Relaxed crystal structures

Ba4Ce4O11(O2) (Pm), relaxed in r2SCAN:
{"group": "Pm", "cell": {"a": 6.287, "b": 8.933, "c": 6.243, "beta": 90.5}, "sites": [["Ba", "1a", 0.015, 0, 0.996], ["Ba", "1a", 0.5405, 0, 0.5513], ["Ba", "1b", 0.9781, 0.5, 0.0154], ["Ba", "1b", 0.4852, 0.5, 0.5084], ["Ce", "2c", 0.4999, 0.2582, 0.0183], ["Ce", "2c", 0.0075, 0.2527, 0.5123], ["O", "1a", 0.4103, 0, 0.1491], ["O", "1a", 0.5963, 0, 1.0133], ["O", "1a", 0.9793, 0, 0.4494], ["O", "1b", 0.5111, 0.5, 0.9358], ["O", "1b", 0.0349, 0.5, 0.5899], ["O", "2c", 0.2838, 0.2043, 0.7468], ["O", "2c", 0.7263, 0.2961, 0.286], ["O", "2c", 0.7849, 0.2299, 0.7839], ["O", "2c", 0.2265, 0.302, 0.2415]]}

Ba4Ce3O9(O2) (P-1), relaxed in r2SCAN:
{"group": "P-1", "cell": {"a": 6.323, "b": 6.269, "c": 16.045, "alpha": 89.94, "beta": 101.93, "gamma": 90.25}, "sites": [["Ba", "2i", 0.5962, 0.9981, 0.1379], ["Ba", "2i", 0.0956, 0.503, 0.1399], ["Ba", "2i", 0.7034, -0.0073, 0.4046], ["Ba", "2i", 0.181, 0.4829, 0.4136], ["Ce", "1a", 0, 0, 0], ["Ce", "1e", 0.5, 0.5, 0], ["Ce", "2i", 0.1499, -0.0014, 0.2788], ["Ce", "2i", 0.6447, 0.4979, 0.2798], ["O", "2i", 0.3107, 0.8866, 0.4292], ["O", "2i", 0.1353, 0.0392, 0.4274], ["O", "2i", 0.7537, 0.5516, 0.418], ["O", "2i", 0.7943, 0.7202, 0.0259], ["O", "2i", 0.2905, 0.7814, 0.0165], ["O", "2i", 0.0735, 0.072, 0.1397], ["O", "2i", 0.5377, 0.4284, 0.139], ["O", "2i", 0.9237, 0.7237, 0.262], ["O", "2i", 0.4228, 0.7821, 0.2583], ["O", "2i", 0.3757, 0.2735, 0.3036], ["O", "2i", 0.8653, 0.2217, 0.284]]}

K4Ce3O7(O2) (Cm), relaxed in r2SCAN:
{"group": "Cm", "cell": {"a": 12.375, "b": 7.224, "c": 6.515, "beta": 111.4}, "sites": [["K", "2a", 0.24, 0, 0.48], ["K", "2a", 0.2748, 0.5, 0.5649], ["K", "4b", 0.5149, 0.2611, 0.5271], ["Ce", "2a", 0.0157, 0.5, 0.0141], ["Ce", "4b", 0.2674, 0.2472, 0.0183], ["O", "2a", 0.8585, 0, 0.2881], ["O", "2a", 0.9055, 0, 0.1148], ["O", "2a", 0.8842, 0.5, 0.2143], ["O", "2a", 0.1486, 0.5, 0.8255], ["O", "4b", 0.1463, 0.2879, 0.1976], ["O", "4b", 0.8807, 0.2979, 0.8206], ["O", "2a", 0.1719, 0, 0.8317]]}

Na12Ce7O19(O2) (P1), relaxed in r2SCAN:
{"group": "P1", "cell": {"a": 6.063, "b": 17.391, "c": 5.879, "alpha": 90.51, "beta": 111.27, "gamma": 90.56}, "sites": [["Na", "1a", 0.985, 0.204, 0.98], ["Na", "1a", 0.4956, 0.4961, -0.0112], ["Na", "1a", 0.0091, 0.7924, 0.0066], ["Na", "1a", -0.0562, 0.0953, 0.5226], ["Na", "1a", 0.48, 0.2013, 0.4758], ["Na", "1a", -0.0058, 0.2905, 0.4791], ["Na", "1a", 0.491, 0.4027, 0.4869], ["Na", "1a", -0.0051, 0.4964, 0.4874], ["Na", "1a", 0.4993, 0.5903, 0.4914], ["Na", "1a", 0.0017, 0.7011, 0.4973], ["Na", "1a", 0.4955, 0.7962, 0.4908], ["Na", "1a", -0.0187, 0.8907, 0.5301], ["Ce", "1a", 0.0355, -0.0069, 0.0439], ["Ce", "1a", 0.5105, 0.0979, -0.0211], ["Ce", "1a", 0.4892, 0.2978, -0.015], ["Ce", "1a", -0.0085, 0.3967, -0.0166], ["Ce", "1a", -0.0005, 0.5961, -0.0079], ["Ce", "1a", 0.5033, 0.6939, -0.005], ["Ce", "1a", 0.5154, 0.8925, 0.0001], ["O", "1a", 0.4024, 0.0593, 0.3101], ["O", "1a", 0.225, 0.1147, 0.1838], ["O", "1a", 0.7774, 0.9921, 0.2189], ["O", "1a", 0.7012, 0.1979, 0.2118], ["O", "1a", 0.2464, 0.3078, 0.1997], ["O", "1a", 0.75, 0.3877, 0.2013], ["O", "1a", 0.2085, 0.496, 0.2121], ["O", "1a", 0.7571, 0.6041, 0.2085], ["O", "1a", 0.2613, 0.6851, 0.2109], ["O", "1a", 0.7182, 0.7943, 0.2278], ["O", "1a", 0.271, 0.8919, 0.196], ["O", "1a", 0.251, -0.0053, 0.8056], ["O", "1a", 0.7789, 0.0903, 0.8283], ["O", "1a", 0.2884, 0.1954, 0.76], ["O", "1a", 0.7307, 0.3058, 0.7669], ["O", "1a", 0.235, 0.3868, 0.7684], ["O", "1a", 0.782, 0.4957, 0.7634], ["O", "1a", 0.2421, 0.6039, 0.7756], ["O", "1a", 0.7463, 0.6853, 0.7805], ["O", "1a", 0.2983, 0.794, 0.7708], ["O", "1a", 0.7766, 0.8986, 0.823]]}

Na16Ce9O25(O2) (Cm), relaxed in r2SCAN:
{"group": "Cm", "cell": {"a": 6.116, "b": 44.769, "c": 5.93, "beta": 113}, "sites": [["Na", "4b", -0.0099, 0.0778, -0.0252], ["Na", "4b", 0.5, 0.1925, 0], ["Na", "4b", 1.0865, 0.0384, 0.4573], ["Na", "4b", 0.5222, 0.0787, 0.5197], ["Na", "4b", 0.0106, 0.113, 0.494], ["Na", "4b", 0.4996, 0.1565, 0.5005], ["Na", "4b", -0.0004, 0.1924, 0.4995], ["Na", "4b", 0.4999, 0.2287, 0.4999], ["Ce", "2a", -0.05, 0, 0.8929], ["Ce", "4b", 0.5002, 0.0391, 0.0269], ["Ce", "4b", 0.5003, 0.1162, 0.0028], ["Ce", "4b", -0.0005, 0.1538, -0.0009], ["Ce", "4b", 0.0001, 0.2313, -0.0001], ["O", "2a", 0.8214, 0, 0.2084], ["O", "2a", 0.6856, 0, 0.3615], ["O", "4b", 0.2126, 0.0366, 0.1422], ["O", "4b", 0.7141, 0.0774, 0.2374], ["O", "4b", 0.2601, 0.119, 0.2155], ["O", "4b", 0.7625, 0.1509, 0.2157], ["O", "4b", 0.2152, 0.1925, 0.2268], ["O", "4b", 0.762, 0.234, 0.2149], ["O", "2a", 0.2516, 0, 0.7743], ["O", "4b", 0.7119, 0.0387, 0.7961], ["O", "4b", 0.2952, 0.0772, 0.7755], ["O", "4b", 0.7362, 0.1193, 0.7856], ["O", "4b", 0.2383, 0.1508, 0.7853], ["O", "4b", 0.7845, 0.1926, 0.7726], ["O", "4b", 0.2381, 0.234, 0.7849]]}

Sr4Ce4O11(O2) (Pm), relaxed in r2SCANh:
{"group": "Pm", "cell": {"a": 6.161, "b": 8.736, "c": 6.005, "beta": 90.55}, "sites": [["Sr", "1a", 0.03, 0, 0.99], ["Sr", "1a", 0.5742, 0, 0.5503], ["Sr", "1b", 0.9672, 0.5, 0.0098], ["Sr", "1b", 0.4739, 0.5, 0.4866], ["Ce", "2c", 0.5112, 0.2591, 0.0051], ["Ce", "2c", 0.0213, 0.2528, 0.5017], ["O", "1a", 0.4137, 0, 0.1639], ["O", "1a", 0.6078, 0, 0.0286], ["O", "1a", 0.9733, 0, 0.4098], ["O", "1b", 0.5566, 0.5, 0.8927], ["O", "1b", 0.0693, 0.5, 0.6084], ["O", "2c", 0.3173, 0.1917, 0.7144], ["O", "2c", 0.722, 0.3121, 0.2921], ["O", "2c", 0.8205, 0.211, 0.7922], ["O", "2c", 0.2218, 0.3175, 0.2103]]}

Sr4Ce4O11(O2) (Pm), relaxed in r2SCAN:
{"group": "Pm", "cell": {"a": 6.179, "b": 8.762, "c": 6.021, "beta": 90.51}, "sites": [["Sr", "1a", 0.03, 0, 0.99], ["Sr", "1a", 0.574, 0, 0.5511], ["Sr", "1b", 0.9662, 0.5, 0.0109], ["Sr", "1b", 0.4728, 0.5, 0.4865], ["Ce", "2c", 0.5107, 0.259, 0.0053], ["Ce", "2c", 0.0207, 0.2528, 0.5018], ["O", "1a", 0.4117, 0, 0.1663], ["O", "1a", 0.6067, 0, 0.0303], ["O", "1a", 0.9723, 0, 0.4088], ["O", "1b", 0.5574, 0.5, 0.8915], ["O", "1b", 0.069, 0.5, 0.6099], ["O", "2c", 0.3161, 0.1909, 0.7144], ["O", "2c", 0.7218, 0.313, 0.2927], ["O", "2c", 0.8192, 0.2095, 0.7929], ["O", "2c", 0.2214, 0.3184, 0.2105]]}

Sr4Ce4O11(O2) (P1), relaxed in r2SCAN:
{"group": "P1", "cell": {"a": 6.238, "b": 8.583, "c": 6.102, "alpha": 90.29, "beta": 89, "gamma": 89.93}, "sites": [["Sr", "1a", 0.04, 0.995, 0.99], ["Sr", "1a", 0.57, 0.9939, 0.502], ["Sr", "1a", 0.9728, 0.5046, 0.0035], ["Sr", "1a", 0.4661, 0.5136, 0.4839], ["Ce", "1a", 0.5165, 0.2629, 0.0031], ["Ce", "1a", 0.5076, 0.761, -0.0062], ["Ce", "1a", 1.0058, 0.2654, 0.4901], ["Ce", "1a", 0.0119, 0.7605, 0.4936], ["O", "1a", 0.3736, 0.2324, 0.6247], ["O", "1a", 0.2104, 0.2176, 0.7964], ["O", "1a", 0.4709, 0.0116, 0.1017], ["O", "1a", 0.9691, 0.0143, 0.3909], ["O", "1a", 0.5558, 0.5135, 0.8913], ["O", "1a", 0.0531, 0.5147, 0.6012], ["O", "1a", 0.3044, 0.8193, 0.6972], ["O", "1a", 0.7263, 0.3305, 0.2844], ["O", "1a", 0.706, 0.7185, 0.2955], ["O", "1a", 0.7945, 0.1995, 0.7929], ["O", "1a", 0.8012, 0.8169, 0.7844], ["O", "1a", 0.2255, 0.3364, 0.2151], ["O", "1a", 0.2006, 0.7123, 0.1868]]}

Sr4Ce4O11(O2) (Pm), relaxed in r2SCAN:
{"group": "Pm", "cell": {"a": 6.109, "b": 8.815, "c": 6.096, "beta": 89.72}, "sites": [["Sr", "1a", 0.04, 0, 0.99], ["Sr", "1a", 0.603, 0, 0.5285], ["Sr", "1b", 1.0123, 0.5, -0.0106], ["Sr", "1b", 0.518, 0.5, 0.4643], ["Ce", "2c", 0.5547, 0.2612, -0.0313], ["Ce", "2c", 0.06, 0.2548, 0.4737], ["O", "1a", 0.6159, 0, 0.1196], ["O", "1a", 0.4538, 0, 0.9445], ["O", "1a", 1.0253, 0, 0.3924], ["O", "1b", 0.6077, 0.5, 0.8631], ["O", "1b", 0.0882, 0.5, 0.5745], ["O", "2c", 0.3768, 0.2292, 0.6418], ["O", "2c", 0.7762, 0.3163, 0.255], ["O", "2c", 0.8512, 0.1939, 0.7701], ["O", "2c", 0.2617, 0.3078, 0.1653]]}
